Relaxed surfaces of CaTi4Sn3O12 (I4mm)

Miller indices refer to the conventional cell with roughly a = 7.5 Å, c = 9.2 Å. A slab's termination, or an adsorbate's site, needn't be the most stable one. Unless it was free, the lattice is the bulk crystal's, which may come from another functional.

A (314) slab (7 Ca, 84 O, 21 Sn and 28 Ti atoms), relaxed in r2SCAN with the first 52 atoms held:
140
Lattice="7.0444 0 0 0.9939 22.3973 0 0 0 26.663" pbc="T T F"
Ca 0.994 2.172 11.327
O 0.383 4.572 11.281
Sn 5.002 13.374 11.339
O 4.974 6.353 11.448
O 3.048 0.776 11.517
Ti 1.268 13.438 11.533
Ti 4.332 2.25 11.565
O 6.817 12.108 11.629
O 1.837 17.722 11.675
O 6.136 19.114 11.768
Sn 3.025 5.235 12.131
Sn 7.044 16.433 12.131
O 2.668 8.065 12.223
O 1.949 15.128 12.242
O 7.067 9.551 12.311
Ti 6.322 5.291 12.386
Ti 3.297 16.539 12.369
O 4.863 3.926 12.526
O 3.792 20.709 12.48
O 0.383 0.21 12.71
O 4.402 10.714 12.938
Ca 5.013 8.314 12.984
Sn 1.976 19.516 12.996
O 1.949 12.495 13.105
O 7.067 6.918 13.174
Ti 1.307 8.392 13.222
Ti 5.287 19.58 13.19
O 4.863 1.467 13.332
O 3.792 18.25 13.286
O 2.117 2.859 13.425
Sn 3.025 0.178 13.788
Sn 7.044 11.377 13.788
O 6.688 14.207 13.88
O 5.968 21.27 13.899
Ti 6.322 0.284 14.026
Ti 3.297 11.433 14.042
O 4.042 15.694 13.968
O 6.817 4.454 14.137
O 1.837 10.068 14.183
O 4.402 6.352 14.367
Ca 1.987 14.456 14.64
O 1.377 16.856 14.594
Sn 5.002 3.261 14.652
Ti 1.268 3.325 14.847
O 4.042 13.06 14.83
O 5.968 18.637 14.762
O 6.817 1.995 14.943
Ti 5.326 14.534 14.879
O 1.837 7.609 14.988
O 6.136 9.001 15.082
Sn 7.044 6.321 15.445
Sn 4.019 17.519 15.445
Sn 4.482 1.842 6.785
Sn 6.419 4.997 7.079
O 3.654 12.447 7.367
O 6.199 2.858 7.487
O 3.542 3.396 7.824
O 6.717 13.736 7.973
O 1.174 5.314 8.119
O 5.441 0.444 8.174
O 5.115 16.457 8.249
Ca 1.558 12.26 8.253
Ti 5.039 12.755 8.335
O 5.45 6.282 8.528
Sn 3.14 15.951 8.84
Ti 6.685 1.608 8.863
Ti 2.402 4.024 8.986
Ti 6.323 15.329 9.013
O 2.734 18.083 8.956
O 7.013 19.545 9.047
O 1.146 2.752 9.099
O 3.034 8.163 9.119
O 0.494 10.454 9.34
O 4.66 14.25 9.339
Sn 1.23 6.98 9.459
Ca 5.033 18.476 9.571
O 0.834 0.276 9.717
Ti 4.474 7.054 9.748
O 4.327 20.839 9.663
O 5.047 11.628 9.801
O 7.227 16.891 9.787
O 2.942 5.768 9.947
Ti 1.281 18.539 9.889
Sn 6.547 21.343 10.041
O 2.2 13.068 10.155
O 5.761 2.059 10.459
O 5.106 8.92 10.504
Sn 3.137 9.8 10.51
Ti 6.426 10.406 10.652
Ti 3.097 21.573 10.664
O 3.089 3.349 10.759
O 6.769 14.557 10.783
O 4.165 16.458 10.838
O 1.837 20.145 10.877
O 1.818 5.06 15.598
Ti 3.286 6.455 15.703
O 1.436 12.5 15.696
Ti 7.335 17.6 15.721
O 1.015 21.938 15.698
O 3.799 10.577 15.851
O 5.765 16.354 15.872
O 2.091 2.479 16.316
O 0.962 19.294 16.333
Ca 5.963 20.602 16.323
Sn 1.981 9.483 16.398
O 4.521 0.562 16.517
O 6.161 13.904 16.543
O 3.112 15.361 16.469
O 3.645 20.102 16.534
Ti 5.421 9.602 16.611
O 3.694 7.923 16.763
O 6.383 11.071 16.972
Ti 1.983 20.716 16.974
O 3.921 5.213 17.166
Ti 0.576 12.534 17.192
Sn 6.652 0.971 17.314
Ti 3.106 1.323 17.312
O 6.609 4.43 17.393
O 0.77 16.79 17.396
O 1.821 0.119 17.703
Ca 1.899 4.261 17.833
Sn 3.793 11.994 17.848
Ti 2.22 15.742 17.889
O 5.991 8.041 18.009
Sn 6.14 15.377 17.984
Ti 3.767 18.773 18.085
O 7.36 21.358 18.106
Ti 4.977 4.164 18.172
O 1.798 11.601 18.162
Ti 6.638 6.341 18.294
O 4.254 10.036 18.339
O 1.11 14.299 18.268
O 5.498 19.197 18.365
O 3.741 2.697 18.463
O 1.262 6.269 18.631
O 3.336 17.106 18.649
O 2.308 19.754 18.69
Sn 3.973 8.129 18.937
O 5.436 5.367 19.429
Sn 7.252 19.857 19.506

A (301) slab (5 Ca, 60 O, 15 Sn and 20 Ti atoms), relaxed in r2SCAN with the first 35 atoms held:
100
Lattice="7.525 0 0 3.7625 14.3512 0 0 0 26.4681" pbc="T T F"
Sn 7.525 3.436 11.463
Ca 3.762 3.469 11.472
Ti 5.662 10.948 11.535
Ti 9.388 10.948 11.535
O 3.762 11.408 11.598
O 7.525 11.668 11.696
O 1.933 6.706 12.351
O 5.592 6.706 12.351
O 5.385 13.704 12.57
O 9.665 13.704 12.57
Sn 3.762 7.94 12.686
Sn 7.525 7.891 12.673
Ti 1.863 1.043 12.781
Ti 5.662 1.043 12.781
O 3.762 1.471 12.959
O 7.525 1.744 13.006
O 2.14 3.943 13.282
O 5.385 3.943 13.282
O 5.722 10.894 13.489
O 9.328 10.894 13.489
Sn 7.525 12.346 13.884
Ca 3.762 12.379 13.892
Ti 1.9 5.507 13.956
Ti 5.625 5.507 13.956
O 7.525 5.967 14.019
O 3.762 6.226 14.117
O 1.83 1.265 14.772
O 5.695 1.265 14.772
O 5.902 8.262 14.991
O 9.148 8.262 14.991
Sn 3.762 2.45 15.094
Sn 7.525 2.499 15.107
Ti 5.662 9.952 15.202
Ti 9.388 9.952 15.202
O 3.762 10.381 15.38
O 1.8 3.059 7.575
O 5.725 3.059 7.575
Sn 7.525 4.19 7.735
O 5.981 10.245 7.765
O 9.069 10.245 7.765
O 7.525 12.628 7.927
Ti 5.714 11.876 8.038
Ti 9.336 11.876 8.038
O 3.762 12.309 7.983
Sn 3.762 4.326 8.054
O 1.681 0.303 8.696
O 5.844 0.303 8.696
O 1.97 7.387 8.725
O 5.555 7.387 8.725
Sn 3.762 8.653 8.859
Ca 7.525 8.817 8.926
Ti 1.869 1.987 9.092
Ti 5.656 1.987 9.092
O 3.762 2.471 9.26
O 7.525 2.719 9.389
Sn 3.762 13.581 9.84
O 5.768 12.055 9.886
O 9.282 12.055 9.886
O 2.285 4.793 9.98
O 5.24 4.793 9.98
Sn 7.525 13.462 10.031
Ti 1.906 6.498 10.288
Ti 5.619 6.498 10.288
O 7.525 6.876 10.582
O 3.762 7.255 10.64
O 5.894 9.361 10.93
O 9.156 9.361 10.93
O 1.808 2.02 11.14
O 5.717 2.02 11.14
O 7.525 10.606 15.6
O 1.962 5.432 15.95
O 5.563 5.432 15.95
O 5.203 12.724 15.972
O 9.847 12.724 15.972
Sn 3.762 6.93 16.275
Ca 7.525 6.948 16.251
Ti 1.862 0.066 16.395
Ti 5.663 0.066 16.395
O 3.762 0.492 16.386
O 7.525 0.864 16.56
O 5.64 10.009 17.283
O 9.41 10.009 17.283
Sn 3.762 11.677 17.288
Ti 1.884 4.82 17.704
Ti 5.641 4.82 17.704
Sn 7.525 11.163 17.72
O 2.025 3.082 17.874
O 5.5 3.082 17.874
O 7.525 5.054 17.974
O 3.762 5.296 18.046
O 5.869 7.227 18.056
O 9.181 7.227 18.056
O 1.844 0.256 18.205
O 5.681 0.256 18.205
Ca 3.762 1.619 18.417
Sn 7.525 1.444 18.648
Ti 5.608 8.786 18.687
Ti 9.442 8.786 18.687
O 7.525 9.332 19.137
O 3.762 8.91 19.228

A (310) slab (5 Ca, 60 O, 15 Sn and 20 Ti atoms), relaxed in r2SCAN with the first 36 atoms held:
100
Lattice="9.2328 0 0 -4.6164 11.898 0 0 0 26.8771" pbc="T T F"
O 3.684 0.327 11.495
Ti 1.998 0.023 11.646
Sn 0.033 5.949 11.658
Sn 4.65 5.949 11.658
Ti 1.998 11.875 11.67
O 3.684 11.571 11.821
O 1.262 1.801 12.204
O 6.154 7.66 12.228
O 6.154 1.76 12.327
O 1.262 7.783 12.269
O 3.684 3.406 12.521
Ti 1.998 3.558 12.825
Sn -0.017 9.518 12.848
Ca 4.616 9.518 12.848
Ti 6.614 3.581 12.871
O -0.932 3.733 13.175
O 1.538 5.379 13.369
O 1.262 11.254 13.426
O 5.878 5.338 13.492
O -3.079 11.377 13.467
O 3.684 7.466 13.874
Sn 0.033 1.19 14.038
Sn 4.65 1.19 14.038
Ti -2.619 7.116 14.049
Ti 1.998 7.162 14.026
O -0.932 6.812 14.201
O 1.538 2.9 14.608
O 5.878 3.023 14.649
O 1.262 8.94 14.584
O -3.079 8.899 14.707
O 3.684 10.545 14.901
Ca -0.001 4.759 15.227
Sn 4.599 4.759 15.227
Ti 1.998 10.697 15.204
Ti -2.619 10.72 15.251
O -0.932 10.872 15.554
Sn 4.193 11.316 6.946
O 1.151 0.696 6.995
O 7.208 0.652 7.139
O 6.822 5.97 7.692
Sn 5.078 7.116 7.912
O 4.052 1.464 8.1
Ti 5.968 1.409 8.22
Ti 2.191 1.576 8.164
O 1.589 3.317 8.244
Ca -0.364 7.028 8.431
O 6.314 3.124 8.577
O -3.115 8.758 8.571
O 1.311 8.806 8.741
Ti 6.76 4.859 9.215
Sn -0.073 10.263 9.317
Ti 2.09 4.657 9.446
O -0.746 4.996 9.446
O 3.764 4.407 9.597
O 1.596 1.001 9.801
O 1.56 6.448 9.811
O 6.163 0.65 9.852
O 5.791 6.532 9.9
O -0.973 8.389 10.189
Ti 2.021 8.319 10.423
Ti -2.792 8.485 10.35
Sn -0.024 2.29 10.51
Ca 4.617 2.459 10.632
O 3.71 8.511 10.652
O 1.293 4.009 11.018
O 1.223 10.121 11.047
O -3.022 10.199 11.033
O 6.183 4.235 11.121
O 6.174 0.66 15.704
O 1.281 0.564 15.781
O 1.496 6.561 15.81
O 5.83 6.553 15.783
Sn -0.214 7.865 16.295
Ti 6.605 2.418 16.44
Ti 1.92 2.199 16.495
Sn 4.711 8.278 16.461
O -0.887 2.88 16.566
O 3.61 1.968 16.689
O 5.781 4.172 16.908
O 1.648 10.179 17.011
O -0.968 5.884 17.068
O -3.163 10.241 17.103
O 1.503 4.149 17.293
Ca 4.703 0.062 17.462
Ti 2.153 5.948 17.5
Ti 6.576 5.933 17.688
O 3.864 5.997 17.677
O 6.114 1.902 18.118
O 1.139 1.635 18.184
O -2.882 7.781 18.175
Sn 4.694 11.623 18.315
O 1.372 7.349 18.386
Sn -0.081 3.347 18.55
Ti 1.298 9.268 18.622
Ti -2.315 9.528 18.619
O -0.531 9.979 18.756
Sn 4.983 3.582 18.895
O 6.498 4.996 19.19
O 2.322 9.908 19.734
O -3.289 10.538 19.656

A (100) slab (3 Ca, 36 O, 9 Sn and 12 Ti atoms), relaxed in r2SCAN with the first 20 atoms held:
60
Lattice="7.525 0 0 0 9.2328 0 0 0 24.6846" pbc="T T F"
O 2.14 5.549 11.272
O 5.385 5.549 11.272
Ti 1.863 2.619 11.549
Ti 5.662 2.619 11.549
Ti 1.9 7.235 11.512
Ti 5.625 7.235 11.512
O 0 7.695 11.453
O 3.762 7.971 11.479
O 3.762 3.079 11.609
O 0 3.355 11.582
O 1.623 0.932 11.789
O 5.902 0.932 11.789
Ca 0 0.001 13.412
O 1.83 3.355 13.412
O 5.695 3.355 13.412
Sn 0 4.634 13.412
Sn 3.762 4.583 13.412
O 1.959 7.695 13.412
O 5.566 7.695 13.412
Sn 3.762 9.2 13.412
O 3.762 7.636 7.352
O 3.762 3.046 7.541
O 0 3.335 7.624
O 0 7.638 7.636
O 1.643 1.015 7.712
O 5.882 1.015 7.712
Ti 1.893 2.725 7.83
Ti 5.632 2.725 7.83
Ti 1.977 7.151 7.835
Ti 5.548 7.151 7.835
O 2.068 5.457 8.056
O 5.457 5.457 8.056
Sn 0 0.188 8.999
Sn 0 4.662 9.501
O 2.093 7.835 9.541
O 5.432 7.835 9.541
O 1.86 3.091 9.635
O 5.665 3.091 9.635
Sn 3.762 0.028 9.67
Ca 3.762 4.673 9.662
O 1.46 0.893 15.221
O 6.065 0.893 15.221
O 3.762 2.977 15.189
O 0 3.425 15.25
Ti 1.845 2.605 15.303
Ti 5.68 2.605 15.303
O 3.762 8.017 15.288
Ti 1.912 7.212 15.361
Ti 5.613 7.212 15.361
O 0 7.69 15.387
O 2.153 5.504 15.583
O 5.372 5.504 15.583
Ca 3.762 4.448 16.944
Sn 0 9.177 16.982
O 1.81 3.131 17.081
O 5.715 3.131 17.081
O 1.989 7.906 17.122
O 5.536 7.906 17.122
Sn 0 4.313 17.223
Sn 3.762 9.092 17.18
